Relaxed point defects in Co13Ga3 (Amm2)

Each is one defect in a periodic cell, named by the atoms that it adds and removes. Nearby atoms may have rearranged, and its site needn't be the most stable one. Unless it was free, the lattice is the bulk crystal's, which may come from another functional.

Cu in place of one Co atom (Co51CuGa12, net moment 85.3 μB), relaxed in r2SCAN:
64
Lattice="7.2106 -6.9693 0 -7.2106 -6.9693 0 0 6.9693 -7.2262" pbc="T T T"
Co -3.605 -1.777 -5.552
Co 3.605 -1.776 -5.55
Co -5.446 -0.001 -5.559
Co -1.765 -0.001 -5.559
Co 1.763 0 -5.556
Co 5.447 0 -5.556
Co 0.002 -5.246 -5.509
Ga -1.769 -3.484 -5.46
Ga 1.766 -3.483 -5.471
Co -0.001 -1.724 -5.51
Co -0.002 1.723 -5.509
Co -3.605 1.77 -5.544
Co 3.605 1.775 -5.549
Ga -1.766 3.486 -5.471
Ga 1.769 3.485 -5.46
Co 0.001 5.246 -5.51
Co 0.002 -6.969 -3.764
Ga -3.605 -0.009 -3.845
Co -0.002 0 -3.764
Ga 3.605 -0.005 -3.834
Co -1.777 -5.239 -3.701
Co 1.771 -5.23 -3.714
Co -5.433 -1.73 -3.697
Co -1.778 -1.73 -3.697
Co 1.773 -1.731 -3.706
Co 5.437 -1.731 -3.706
Co -1.771 1.74 -3.714
Co 1.777 1.73 -3.701
Co -3.605 -3.485 -3.642
Co -0.005 -3.484 -3.641
Co 3.605 -3.463 -3.648
Co 0.005 3.486 -3.641
Co 0.002 -8.731 -1.9
Ga -1.767 -6.973 -1.851
Co -3.605 -5.261 -1.936
Cu 3.605 -5.264 -1.93
Co 0.007 -5.209 -1.9
Co -5.446 -3.487 -1.945
Co -1.765 -3.487 -1.945
Co 1.743 -3.463 -1.944
Co 5.468 -3.463 -1.944
Co -0.002 -1.762 -1.9
Co -3.605 -1.716 -1.93
Co 3.605 -1.721 -1.93
Ga 1.767 -0.004 -1.851
Co -0.007 1.761 -1.9
Ga 1.766 -6.968 -1.847
Ga -1.766 0.001 -1.847
Co 0.003 -10.455 -0.151
Ga -3.605 -3.49 -0.223
Co -0.003 -3.485 -0.151
Ga 3.605 -3.485 -0.224
Co -1.772 -8.722 -0.085
Co 1.775 -8.721 -0.091
Co -5.435 -5.221 -0.092
Co -1.776 -5.221 -0.092
Co 1.769 -5.214 -0.081
Co 5.442 -5.214 -0.081
Co -1.775 -1.752 -0.091
Co 1.772 -1.753 -0.085
Co -3.605 -6.971 -0.03
Co -0.002 -6.971 -0.024
Co 3.605 -6.98 -0.014
Co 0.002 -0.002 -0.024

Cu in place of one Ga atom (Co52CuGa11, net moment 87.9 μB), relaxed in r2SCAN:
64
Lattice="7.2106 -6.9693 0 -7.2106 -6.9693 0 0 6.9693 -7.2262" pbc="T T T"
Co 3.609 -1.764 -5.551
Co 1.768 0.002 -5.559
Co 5.451 0.002 -5.559
Co 3.609 1.768 -5.551
Co 0.007 -5.249 -5.51
Ga -1.764 -3.484 -5.466
Ga 1.771 -3.481 -5.466
Co -3.601 -1.727 -5.51
Co 0.001 -1.716 -5.51
Co -5.426 0.002 -5.534
Co -1.776 0.002 -5.535
Co -3.601 1.731 -5.511
Co 0.001 1.721 -5.51
Ga -1.763 3.488 -5.466
Ga 1.771 3.486 -5.466
Co 0.007 5.253 -5.51
Co 0.023 -6.967 -3.76
Cu -3.601 0.002 -3.75
Co -0.016 0.002 -3.76
Ga 3.609 0.002 -3.835
Co -1.768 -5.239 -3.705
Co 1.792 -5.228 -3.708
Co -5.419 -1.737 -3.708
Co -1.784 -1.737 -3.708
Co 1.775 -1.727 -3.705
Co 5.443 -1.726 -3.705
Co -1.784 1.742 -3.708
Co 1.775 1.731 -3.705
Co -3.601 -3.494 -3.648
Co 0.004 -3.483 -3.642
Co 3.609 -3.471 -3.647
Co 0.004 3.487 -3.642
Co 0.016 -8.723 -1.9
Ga -1.756 -6.967 -1.851
Ga 1.818 -6.967 -1.894
Co -3.601 -5.264 -1.937
Co 0.015 -5.211 -1.9
Co 3.609 -5.208 -1.926
Co -5.445 -3.495 -1.943
Co -1.758 -3.496 -1.943
Co 1.766 -3.469 -1.943
Co 5.453 -3.469 -1.943
Co -3.602 -1.757 -1.926
Co -0.007 -1.754 -1.9
Co 3.609 -1.701 -1.937
Ga -1.81 0.002 -1.893
Ga 1.764 0.002 -1.851
Co -0.007 1.758 -1.9
Co 0.004 -10.452 -0.151
Ga -3.601 -3.505 -0.204
Co 0.004 -3.482 -0.151
Ga 3.609 -3.46 -0.204
Co -1.772 -8.71 -0.085
Co 1.782 -8.716 -0.094
Co -5.431 -5.225 -0.085
Co -1.772 -5.225 -0.085
Co 1.782 -5.218 -0.094
Co 5.436 -5.218 -0.094
Co -1.775 -1.747 -0.094
Co 1.779 -1.74 -0.085
Co -3.601 -6.967 -0.015
Co 0.015 -6.967 -0.034
Co 3.609 -6.967 -0.045
Co -0.007 0.002 -0.034

Sb in place of one Co atom (Co51Ga12Sb, net moment 83.2 μB), relaxed in r2SCAN:
64
Lattice="7.2106 -6.9693 0 -7.2106 -6.9693 0 0 6.9693 -7.2262" pbc="T T T"
Co 0 0 -7.221
Co 0 -5.15 -5.61
Co -5.373 0 -5.638
Co -1.766 0 -5.554
Co 1.766 0 -5.554
Co 5.373 0 -5.638
Co 0 5.15 -5.61
Ga -1.777 -3.47 -5.459
Ga 1.777 -3.47 -5.459
Co -3.604 -1.78 -5.549
Co 3.604 -1.78 -5.549
Co 0 -1.731 -5.502
Co 0 1.731 -5.502
Co -3.604 1.78 -5.549
Co 3.604 1.78 -5.549
Ga -1.777 3.47 -5.459
Ga 1.777 3.47 -5.459
Sb 0 -6.969 -3.851
Ga -3.59 0 -3.835
Co 0 0 -3.765
Ga 3.59 0 -3.835
Co -1.843 -5.202 -3.699
Co 1.843 -5.202 -3.699
Co -5.367 -1.767 -3.699
Co 5.367 -1.767 -3.699
Co -1.771 -1.732 -3.693
Co 1.771 -1.732 -3.693
Co -1.771 1.732 -3.693
Co 1.771 1.732 -3.693
Co -3.605 -3.485 -3.64
Co 0 -3.5 -3.634
Co 3.605 -3.485 -3.64
Co 0 3.5 -3.634
Co 0 -8.708 -1.871
Co -3.617 -5.248 -1.928
Co 0 -5.23 -1.871
Co 3.617 -5.248 -1.928
Co -5.446 -3.473 -1.947
Co -1.764 -3.497 -1.947
Co 1.764 -3.497 -1.947
Co 5.446 -3.473 -1.947
Co 0 -1.765 -1.902
Co -3.593 -1.721 -1.928
Co 3.593 -1.721 -1.928
Co 0 1.765 -1.902
Ga -1.762 0 -1.842
Ga 1.762 0 -1.842
Ga -1.852 -6.969 -1.733
Ga 1.852 -6.969 -1.733
Co 0 -10.438 -0.175
Ga -3.605 -3.485 -0.221
Co 0 -3.501 -0.175
Ga 3.605 -3.485 -0.221
Co -1.776 -8.738 -0.069
Co 1.776 -8.738 -0.069
Co -5.425 -5.195 -0.102
Co -1.776 -5.2 -0.069
Co 1.776 -5.2 -0.069
Co 5.425 -5.195 -0.102
Co -1.786 -1.774 -0.102
Co 1.786 -1.774 -0.102
Co -3.619 -6.969 -0.016
Co 3.619 -6.969 -0.016
Co 0 0 -0.036

Sb in place of one Ga atom (Co52Ga11Sb, net moment 86.3 μB), relaxed in r2SCAN:
64
Lattice="7.2106 -6.9693 0 -7.2106 -6.9693 0 0 6.9693 -7.2262" pbc="T T T"
Co -0.036 0 -7.216
Co -3.604 -1.787 -5.559
Co -5.445 0 -5.564
Co -1.759 0 -5.567
Co 1.764 0 -5.551
Co 5.445 0 -5.553
Co -3.604 1.787 -5.559
Co -0.002 -5.244 -5.512
Ga -1.766 -3.487 -5.465
Ga 1.765 -3.489 -5.457
Co 3.61 -1.781 -5.543
Co -0.005 -1.73 -5.507
Co -0.005 1.73 -5.507
Co 3.61 1.781 -5.543
Ga -1.766 3.487 -5.465
Ga 1.765 3.489 -5.457
Co -0.002 5.244 -5.512
Ga -3.556 0 -3.9
Co -0.029 -6.969 -3.789
Co 0.004 0 -3.768
Ga 3.603 0 -3.837
Co -1.779 -5.232 -3.703
Co 1.783 -5.219 -3.728
Co -5.428 -1.75 -3.728
Co -1.768 -1.737 -3.706
Co 1.776 -1.734 -3.703
Co 5.432 -1.737 -3.703
Co -1.768 1.737 -3.706
Co 1.776 1.734 -3.703
Co -3.604 -3.485 -3.647
Co -0.003 -3.482 -3.641
Co 3.606 -3.484 -3.647
Co -0.003 3.482 -3.641
Co -0.047 -8.773 -1.897
Co -3.608 -5.254 -1.937
Co -0.047 -5.166 -1.897
Co 3.649 -5.231 -1.947
Co -5.446 -3.487 -1.946
Co -1.769 -3.476 -1.946
Co 1.765 -3.482 -1.946
Co 5.442 -3.493 -1.946
Co 0.003 -1.759 -1.9
Co -3.561 -1.738 -1.947
Co 3.603 -1.715 -1.937
Ga -1.752 0 -1.853
Co 0.003 1.759 -1.9
Ga -1.784 -6.969 -1.848
Sb 1.765 -6.969 -1.828
Ga 1.769 0 -1.848
Ga -3.602 -3.485 -0.222
Ga 3.608 -3.484 -0.222
Co -0.007 -10.464 -0.147
Co -1.776 -8.727 -0.086
Co -5.436 -5.213 -0.088
Co -1.776 -5.211 -0.086
Co 5.435 -5.219 -0.087
Co -0.007 -3.474 -0.147
Co -1.776 -1.75 -0.087
Co 1.775 -1.756 -0.088
Co 1.77 -8.773 -0.039
Co -3.607 -6.969 -0.029
Co 3.638 -6.969 -0.001
Co 1.77 -5.165 -0.039
Co 0 0 -0.024

Ge in place of one Co atom (Co51Ga12Ge, net moment 83.6 μB), relaxed in r2SCAN:
64
Lattice="7.2106 -6.9693 0 -7.2106 -6.9693 0 0 6.9693 -7.2262" pbc="T T T"
Co 0 -5.206 -5.558
Co -5.409 0 -5.607
Co -1.766 0 -5.553
Co 1.766 0 -5.553
Co 5.409 0 -5.607
Co 0 5.206 -5.558
Ga -1.77 -3.482 -5.455
Ga 1.77 -3.482 -5.455
Co -3.604 -1.779 -5.545
Co 3.604 -1.779 -5.545
Co 0 -1.728 -5.503
Co 0 1.728 -5.503
Co -3.604 1.779 -5.545
Co 3.604 1.779 -5.545
Ga -1.77 3.482 -5.455
Ga 1.77 3.482 -5.455
Ge 0 -6.969 -3.852
Ga -3.595 0 -3.836
Co 0 0 -3.763
Ga 3.595 0 -3.836
Co -1.792 -5.25 -3.7
Co 1.792 -5.25 -3.7
Co -5.418 -1.72 -3.7
Co -1.77 -1.733 -3.696
Co 1.77 -1.733 -3.696
Co 5.418 -1.72 -3.7
Co -1.77 1.733 -3.696
Co 1.77 1.733 -3.696
Co -3.605 -3.485 -3.643
Co 0 -3.495 -3.635
Co 3.605 -3.485 -3.643
Co 0 3.495 -3.635
Co -5.448 -3.47 -1.952
Co -1.762 -3.499 -1.952
Co 1.762 -3.499 -1.952
Co 5.448 -3.47 -1.952
Co 0 -8.69 -1.896
Co -3.613 -5.253 -1.933
Co 3.613 -5.253 -1.933
Co 0 -5.248 -1.896
Co 0 -1.768 -1.902
Co -3.598 -1.716 -1.933
Co 3.598 -1.716 -1.933
Co 0 1.768 -1.902
Ga -1.822 -6.969 -1.772
Ga 1.822 -6.969 -1.772
Ga -1.764 0 -1.846
Ga 1.764 0 -1.846
Co 0 -10.439 -0.168
Ga -3.605 -3.485 -0.223
Co 0 -3.499 -0.168
Ga 3.605 -3.485 -0.223
Co -1.777 -8.732 -0.074
Co 1.777 -8.732 -0.074
Co -5.432 -5.201 -0.097
Co -1.777 -5.207 -0.074
Co 1.777 -5.207 -0.074
Co 5.432 -5.201 -0.097
Co -1.779 -1.768 -0.097
Co 1.779 -1.768 -0.097
Co -3.62 -6.969 -0.017
Co 0 -6.969 -0.002
Co 3.62 -6.969 -0.017
Co 0 0 -0.039

Ge in place of one Ga atom (Co52Ga11Ge, net moment 86.7 μB), relaxed in r2SCAN:
64
Lattice="7.2106 -6.9693 0 -7.2106 -6.9693 0 0 6.9693 -7.2262" pbc="T T T"
Co -3.606 -1.778 -5.553
Co -5.445 0 -5.562
Co -1.758 0 -5.565
Co 1.764 0 -5.551
Co 5.444 0 -5.557
Co -3.606 1.778 -5.553
Co 0.001 -5.247 -5.51
Ga -1.766 -3.486 -5.463
Ga 1.767 -3.49 -5.459
Co 3.603 -1.776 -5.548
Co 0.002 -1.726 -5.512
Co 0.002 1.726 -5.512
Co 3.603 1.776 -5.548
Ga -1.766 3.486 -5.463
Ga 1.767 3.49 -5.459
Co 0.001 5.247 -5.51
Ga -3.586 0 -3.859
Co -0.006 -6.969 -3.765
Co 0.003 0 -3.766
Ga 3.604 0 -3.835
Co 1.777 -5.255 -3.692
Co -1.778 -5.236 -3.7
Co -5.433 -1.715 -3.692
Co -1.771 -1.734 -3.702
Co 1.775 -1.735 -3.703
Co 5.433 -1.733 -3.7
Co -1.771 1.734 -3.702
Co 1.775 1.735 -3.703
Co -3.608 -3.478 -3.64
Co 0.002 -3.49 -3.637
Co 3.602 -3.491 -3.64
Co 0.002 3.49 -3.637
Co -0.002 -8.727 -1.897
Co -3.609 -5.254 -1.935
Co 3.6 -5.274 -1.94
Co -0.002 -5.211 -1.897
Co -5.446 -3.487 -1.945
Co -1.765 -3.483 -1.945
Co 1.764 -3.482 -1.945
Co 5.446 -3.486 -1.945
Co 0.003 -1.761 -1.898
Co -3.61 -1.696 -1.94
Co 3.602 -1.715 -1.935
Ga -1.758 0 -1.851
Ga 1.768 0 -1.85
Co 0.003 1.761 -1.898
Ga -1.779 -6.969 -1.848
Ge 1.761 -6.969 -1.833
Co 0.002 -10.453 -0.152
Ga -3.607 -3.478 -0.227
Co 0.002 -3.485 -0.152
Ga 3.604 -3.492 -0.227
Co -1.775 -8.724 -0.09
Co 1.774 -8.719 -0.089
Co -5.435 -5.216 -0.09
Co -1.775 -5.214 -0.09
Co 1.774 -5.219 -0.089
Co 5.435 -5.218 -0.09
Co -1.775 -1.752 -0.09
Co 1.775 -1.753 -0.09
Co -3.606 -6.969 -0.031
Co -0.003 -6.969 -0.024
Co 3.607 -6.969 -0.027
Co 0.001 0 -0.025

Mg in place of one Co atom (Co51Ga12Mg, net moment 84.2 μB), relaxed in r2SCAN:
64
Lattice="7.2106 -6.9693 0 -7.2106 -6.9693 0 0 6.9693 -7.2262" pbc="T T T"
Co 0.004 -5.197 -5.559
Co -3.597 -1.773 -5.55
Co 3.605 -1.773 -5.55
Co -5.391 0.002 -5.617
Co -1.763 0.002 -5.553
Co 1.77 0.002 -5.553
Co 5.398 0.002 -5.617
Co -3.597 1.777 -5.55
Co 3.605 1.777 -5.551
Co 0.004 5.201 -5.56
Ga -1.767 -3.472 -5.464
Ga 1.775 -3.472 -5.464
Co 0.004 -1.721 -5.504
Co 0.004 1.725 -5.504
Ga -1.767 3.477 -5.464
Ga 1.774 3.477 -5.464
Mg 0.004 -6.968 -3.777
Ga -3.613 0.002 -3.831
Co 0.004 0.002 -3.763
Ga 3.621 0.003 -3.832
Co -1.822 -5.206 -3.703
Co 1.83 -5.205 -3.703
Co -5.381 -1.759 -3.703
Co 5.388 -1.759 -3.703
Co -1.771 -1.728 -3.697
Co 1.779 -1.728 -3.697
Co -1.771 1.733 -3.697
Co 1.779 1.733 -3.697
Co -7.207 -3.454 -3.64
Co -3.601 -3.483 -3.64
Co 0.004 -3.511 -3.64
Co 3.609 -3.482 -3.641
Co 0.004 -8.738 -1.859
Co -3.609 -5.248 -1.923
Co 0.004 -5.196 -1.859
Co 3.616 -5.248 -1.923
Co -5.44 -3.481 -1.94
Co -1.763 -3.484 -1.941
Co 1.77 -3.484 -1.941
Co 5.448 -3.481 -1.941
Co 0.004 -1.762 -1.903
Co -3.594 -1.717 -1.923
Co 3.602 -1.717 -1.923
Co 0.004 1.766 -1.903
Ga -1.797 -6.967 -1.802
Ga 1.805 -6.967 -1.802
Ga -1.758 0.002 -1.846
Ga 1.766 0.002 -1.846
Co 0.004 -10.455 -0.155
Ga -3.601 -3.483 -0.216
Co 0.004 -3.479 -0.155
Ga 3.61 -3.482 -0.216
Co -1.774 -8.727 -0.077
Co 1.782 -8.728 -0.077
Co -5.424 -5.205 -0.096
Co -1.774 -5.207 -0.077
Co 1.782 -5.206 -0.077
Co 5.432 -5.205 -0.096
Co -1.779 -1.76 -0.096
Co 1.787 -1.76 -0.096
Co -3.599 -6.967 -0.03
Co 0.004 -6.967 -0.019
Co 3.607 -6.967 -0.03
Co 0.004 0.002 -0.011

Mg in place of one Ga atom (Co52Ga11Mg, net moment 87 μB), relaxed in r2SCAN:
64
Lattice="7.2106 -6.9693 0 -7.2106 -6.9693 0 0 6.9693 -7.2262" pbc="T T T"
Co -3.602 -1.79 -5.564
Co 3.609 -1.77 -5.55
Co -5.46 0.002 -5.571
Co -1.743 0.002 -5.571
Co 1.768 0.002 -5.558
Co 5.45 0.002 -5.558
Co -3.601 1.795 -5.564
Co 3.609 1.774 -5.55
Co 0.002 -5.244 -5.514
Ga -1.759 -3.488 -5.466
Ga 1.766 -3.477 -5.466
Co 0.006 -1.721 -5.514
Co 0.006 1.725 -5.514
Ga -1.759 3.492 -5.466
Ga 1.766 3.481 -5.467
Co 0.002 5.248 -5.514
Co 0.021 -6.967 -3.764
Mg -3.601 0.002 -3.804
Co -0.013 0.002 -3.764
Ga 3.609 0.002 -3.835
Co -1.768 -5.237 -3.7
Co 1.755 -5.206 -3.7
Co -5.456 -1.759 -3.701
Co -1.746 -1.758 -3.7
Co 1.776 -1.728 -3.7
Co 5.442 -1.728 -3.7
Co 1.776 1.733 -3.7
Co -1.747 1.763 -3.7
Co -3.602 -3.471 -3.647
Co 0.004 -3.483 -3.635
Co 3.609 -3.494 -3.646
Co 0.004 3.487 -3.635
Co 0.006 -8.729 -1.892
Ga 1.782 -6.967 -1.859
Co -3.601 -5.258 -1.934
Co 0.006 -5.205 -1.892
Co 3.609 -5.214 -1.9
Co -5.446 -3.49 -1.937
Co -1.757 -3.49 -1.937
Co 1.765 -3.475 -1.937
Co 5.454 -3.475 -1.937
Co -3.601 -1.751 -1.9
Co 0.002 -1.759 -1.892
Co 3.609 -1.707 -1.933
Ga -1.775 0.002 -1.858
Co 0.002 1.764 -1.892
Ga -1.76 -6.967 -1.849
Ga 1.767 0.002 -1.849
Ga -3.601 -3.496 -0.211
Ga 3.609 -3.469 -0.212
Co 0.004 -10.452 -0.149
Co -1.765 -8.717 -0.089
Co 1.779 -8.721 -0.089
Co -5.438 -5.217 -0.089
Co -1.765 -5.217 -0.089
Co 1.779 -5.214 -0.089
Co 5.44 -5.213 -0.089
Co 0.004 -3.482 -0.149
Co -1.771 -1.752 -0.089
Co 1.773 -1.747 -0.089
Co -3.601 -6.967 -0.011
Co 0.016 -6.967 -0.034
Co 3.609 -6.967 -0.042
Co -0.008 0.002 -0.034

Mo in place of one Co atom (Co51Ga12Mo, net moment 86.1 μB), relaxed in r2SCAN:
64
Lattice="7.2106 -6.9693 0 -7.2106 -6.9693 0 0 6.9693 -7.2262" pbc="T T T"
Co 3.605 -1.768 -5.554
Co -5.456 -0.002 -5.56
Co -1.755 -0.002 -5.56
Co 1.765 -0.003 -5.56
Co 5.445 -0.003 -5.56
Co 3.605 1.77 -5.56
Co -0.005 -5.249 -5.513
Ga -1.755 -3.485 -5.454
Ga 1.762 -3.488 -5.466
Co -3.605 -1.78 -5.539
Co 0.006 -1.726 -5.512
Co 0.005 1.721 -5.513
Co -3.605 1.773 -5.532
Ga -1.762 3.482 -5.466
Ga 1.755 3.485 -5.454
Co -0.006 5.243 -5.512
Ga -3.605 -0.043 -3.87
Co -0.006 -6.975 -3.771
Co 0.006 -0.006 -3.771
Ga 3.605 -0.001 -3.836
Co -1.774 -5.24 -3.701
Co 1.745 -5.247 -3.733
Co 3.605 -3.428 -3.691
Co -5.448 -1.752 -3.71
Co -1.762 -1.752 -3.71
Co 1.772 -1.733 -3.704
Co 5.438 -1.733 -3.704
Co -1.745 1.722 -3.733
Co 1.774 1.73 -3.701
Co -3.605 -3.489 -3.644
Co 0.005 -3.485 -3.638
Co -0.005 3.485 -3.638
Co 0.003 -8.73 -1.897
Ga -1.76 -6.967 -1.851
Ga 1.73 -7.009 -1.855
Co -3.605 -5.261 -1.932
Co 0.016 -5.206 -1.899
Mo 3.605 -5.221 -1.949
Co -5.446 -3.485 -1.943
Co -1.765 -3.485 -1.943
Co 1.747 -3.445 -1.936
Co 5.464 -3.445 -1.936
Co -0.003 -1.76 -1.897
Co -3.605 -1.708 -1.939
Co 3.605 -1.715 -1.931
Ga -1.73 -0.04 -1.855
Ga 1.76 0.002 -1.851
Co -0.016 1.763 -1.899
Ga -3.605 -3.485 -0.22
Co -1.749 -12.182 -0.06
Co -0.007 -10.451 -0.15
Co -1.761 -8.707 -0.084
Co 1.774 -8.733 -0.081
Co -5.436 -5.216 -0.089
Co -1.775 -5.216 -0.089
Co 1.749 -5.213 -0.06
Co 0.007 -3.481 -0.15
Ga 3.605 -3.412 -0.15
Co -1.774 -1.764 -0.081
Co 1.761 -1.737 -0.084
Co -3.605 -6.973 -0.026
Co 0.001 -6.972 -0.02
Co 3.605 -6.996 -0.03
Co -0.001 -0.002 -0.02

Mo in place of one Ga atom (Co52Ga11Mo, net moment 87.6 μB), relaxed in r2SCAN:
64
Lattice="7.2106 -6.9693 0 -7.2106 -6.9693 0 0 6.9693 -7.2262" pbc="T T T"
Co -3.601 -1.787 -5.551
Co 3.609 -1.77 -5.554
Co 1.77 0.002 -5.562
Co 5.448 0.002 -5.562
Co -3.601 1.791 -5.552
Co 3.609 1.775 -5.554
Co 0.003 -5.248 -5.511
Ga -1.76 -3.482 -5.465
Ga 1.768 -3.483 -5.465
Co 0.006 -1.717 -5.511
Co -5.441 0.003 -5.546
Co -1.761 0.002 -5.546
Co 0.005 1.722 -5.511
Ga -1.76 3.486 -5.465
Ga 1.767 3.487 -5.465
Co 0.003 5.252 -5.511
Co 0.015 -6.967 -3.76
Mo -3.601 0.003 -3.794
Co -0.007 0.002 -3.76
Ga 3.609 0.002 -3.837
Co -1.775 -5.235 -3.704
Co 1.759 -5.213 -3.704
Co -5.451 -1.752 -3.704
Co -1.751 -1.752 -3.704
Co 1.783 -1.73 -3.704
Co 5.436 -1.73 -3.704
Co 1.783 1.734 -3.704
Co -1.751 1.757 -3.704
Co -3.601 -3.476 -3.649
Co 0.004 -3.482 -3.639
Co 3.609 -3.489 -3.649
Co 0.004 3.487 -3.639
Co 0 -8.732 -1.896
Ga 1.778 -6.967 -1.867
Co -3.601 -5.262 -1.931
Co -0.001 -5.202 -1.896
Co 3.609 -5.216 -1.906
Co -5.445 -3.483 -1.941
Co -1.757 -3.483 -1.941
Co 1.765 -3.482 -1.94
Co 5.453 -3.482 -1.94
Co 0.009 -1.763 -1.896
Co -3.602 -1.749 -1.907
Co 3.609 -1.703 -1.931
Ga -1.77 0.002 -1.866
Co 0.008 1.768 -1.896
Ga -1.757 -6.967 -1.848
Ga 1.765 0.002 -1.848
Ga -3.602 -3.5 -0.212
Ga 3.609 -3.466 -0.212
Co 0.004 -10.452 -0.146
Co -1.77 -8.713 -0.08
Co 1.781 -8.721 -0.092
Co -5.433 -5.221 -0.08
Co -1.769 -5.221 -0.08
Co 1.78 -5.213 -0.092
Co 5.438 -5.213 -0.092
Co 0.004 -3.483 -0.146
Co -1.773 -1.752 -0.092
Co 1.777 -1.744 -0.08
Co -3.602 -6.967 -0.015
Co 0.02 -6.967 -0.039
Co 3.609 -6.967 -0.05
Co -0.012 0.002 -0.039

Cr in place of one Co atom (Co51CrGa12, net moment 88.2 μB), relaxed in r2SCAN:
64
Lattice="7.2106 -6.9693 0 -7.2106 -6.9693 0 0 6.9693 -7.2262" pbc="T T T"
Co -5.448 0 -5.56
Co -1.755 0 -5.56
Co 1.769 0 -5.557
Co 5.449 0 -5.557
Co 3.609 1.768 -5.56
Co 0.002 -5.248 -5.509
Ga -1.76 -3.481 -5.453
Ga 1.765 -3.482 -5.473
Co -3.601 -1.776 -5.546
Co 3.609 -1.771 -5.543
Co 0.006 -1.722 -5.51
Co 0.006 1.722 -5.509
Co -3.601 1.778 -5.532
Ga -1.757 3.488 -5.472
Ga 1.768 3.489 -5.453
Co 0.002 5.247 -5.51
Ga -3.601 -0.02 -3.859
Co 0 -6.972 -3.766
Co 0.008 -0.003 -3.766
Ga 3.609 0 -3.832
Co -1.771 -5.237 -3.698
Co 1.768 -5.243 -3.724
Co 3.609 -3.449 -3.677
Co -5.436 -1.738 -3.702
Co -1.767 -1.738 -3.702
Co 1.778 -1.731 -3.704
Co 5.441 -1.731 -3.704
Co -1.76 1.726 -3.724
Co 1.779 1.732 -3.698
Co -3.602 -3.484 -3.64
Co 0.005 -3.48 -3.641
Co 0.003 3.49 -3.641
Co 0.009 -8.726 -1.895
Co -3.601 -5.259 -1.933
Co 0.022 -5.204 -1.898
Cr 3.609 -5.242 -1.927
Co -5.441 -3.483 -1.943
Co -1.762 -3.483 -1.943
Co 1.747 -3.447 -1.936
Co 5.471 -3.446 -1.935
Co -0.001 -1.757 -1.895
Co -3.601 -1.7 -1.933
Co 3.609 -1.724 -1.93
Co -0.014 1.765 -1.897
Ga -1.759 -6.968 -1.848
Ga 1.756 -6.981 -1.849
Ga -1.748 -0.011 -1.849
Ga 1.767 0.001 -1.848
Ga -3.601 -3.481 -0.222
Ga 3.609 -3.453 -0.188
Co -0.002 -10.449 -0.147
Co -1.766 -8.711 -0.081
Co 1.778 -8.726 -0.085
Co -5.433 -5.215 -0.09
Co -1.77 -5.215 -0.09
Co 1.761 -5.212 -0.066
Co 5.458 -5.212 -0.065
Co 0.01 -3.48 -0.147
Co -1.77 -1.757 -0.085
Co 1.774 -1.741 -0.081
Co -3.602 -6.969 -0.027
Co 0.003 -6.971 -0.022
Co 3.609 -6.997 -0.027
Co 0.005 -0.002 -0.022

Cr in place of one Ga atom (Co52CrGa11, net moment 90 μB), relaxed in r2SCAN:
64
Lattice="7.2106 -6.9693 0 -7.2106 -6.9693 0 0 6.9693 -7.2262" pbc="T T T"
Co 3.605 -1.768 -5.557
Co 1.765 0 -5.564
Co 5.445 0 -5.564
Co 3.605 1.768 -5.557
Co -0.002 -5.248 -5.513
Ga -1.766 -3.487 -5.468
Ga 1.766 -3.483 -5.468
Co -3.605 -1.757 -5.53
Co 0.002 -1.721 -5.513
Co -5.447 0 -5.546
Co -1.764 0 -5.546
Co 0.002 1.721 -5.513
Co -3.605 1.757 -5.53
Ga -1.766 3.487 -5.468
Ga 1.766 3.483 -5.468
Co -0.002 5.248 -5.513
Co 0.012 -6.969 -3.763
Cr -3.605 0 -3.75
Co -0.012 0 -3.763
Ga 3.605 0 -3.837
Co -1.776 -5.239 -3.704
Co 1.763 -5.219 -3.707
Co -3.605 -3.478 -3.655
Co 3.605 -3.491 -3.655
Co -5.448 -1.75 -3.707
Co -1.763 -1.75 -3.707
Co 1.776 -1.73 -3.704
Co 5.435 -1.73 -3.704
Co 1.776 1.73 -3.704
Co -1.763 1.75 -3.707
Co 0 -3.485 -3.64
Co 0 3.485 -3.64
Co 0.002 -8.73 -1.896
Ga 1.8 -6.969 -1.892
Co -3.605 -5.261 -1.934
Co 0.002 -5.209 -1.896
Co 3.605 -5.211 -1.918
Co -5.45 -3.489 -1.941
Co -1.76 -3.489 -1.941
Co 1.76 -3.48 -1.941
Co 5.45 -3.48 -1.941
Co -3.605 -1.759 -1.918
Co -0.002 -1.76 -1.896
Co 3.605 -1.708 -1.934
Ga -1.8 0 -1.892
Co -0.002 1.76 -1.896
Ga -1.764 -6.969 -1.848
Ga 1.764 0 -1.848
Ga -3.605 -3.505 -0.208
Ga 3.605 -3.464 -0.208
Co 0 -10.454 -0.148
Co -1.773 -8.716 -0.082
Co 1.777 -8.72 -0.098
Co 3.605 -6.969 -0.057
Co -5.437 -5.222 -0.082
Co -1.773 -5.222 -0.082
Co 1.777 -5.219 -0.098
Co 5.434 -5.219 -0.098
Co 0 -3.485 -0.148
Co -1.777 -1.751 -0.098
Co 1.773 -1.747 -0.082
Co -3.605 -6.969 -0.013
Co 0.015 -6.969 -0.038
Co -0.015 0 -0.038
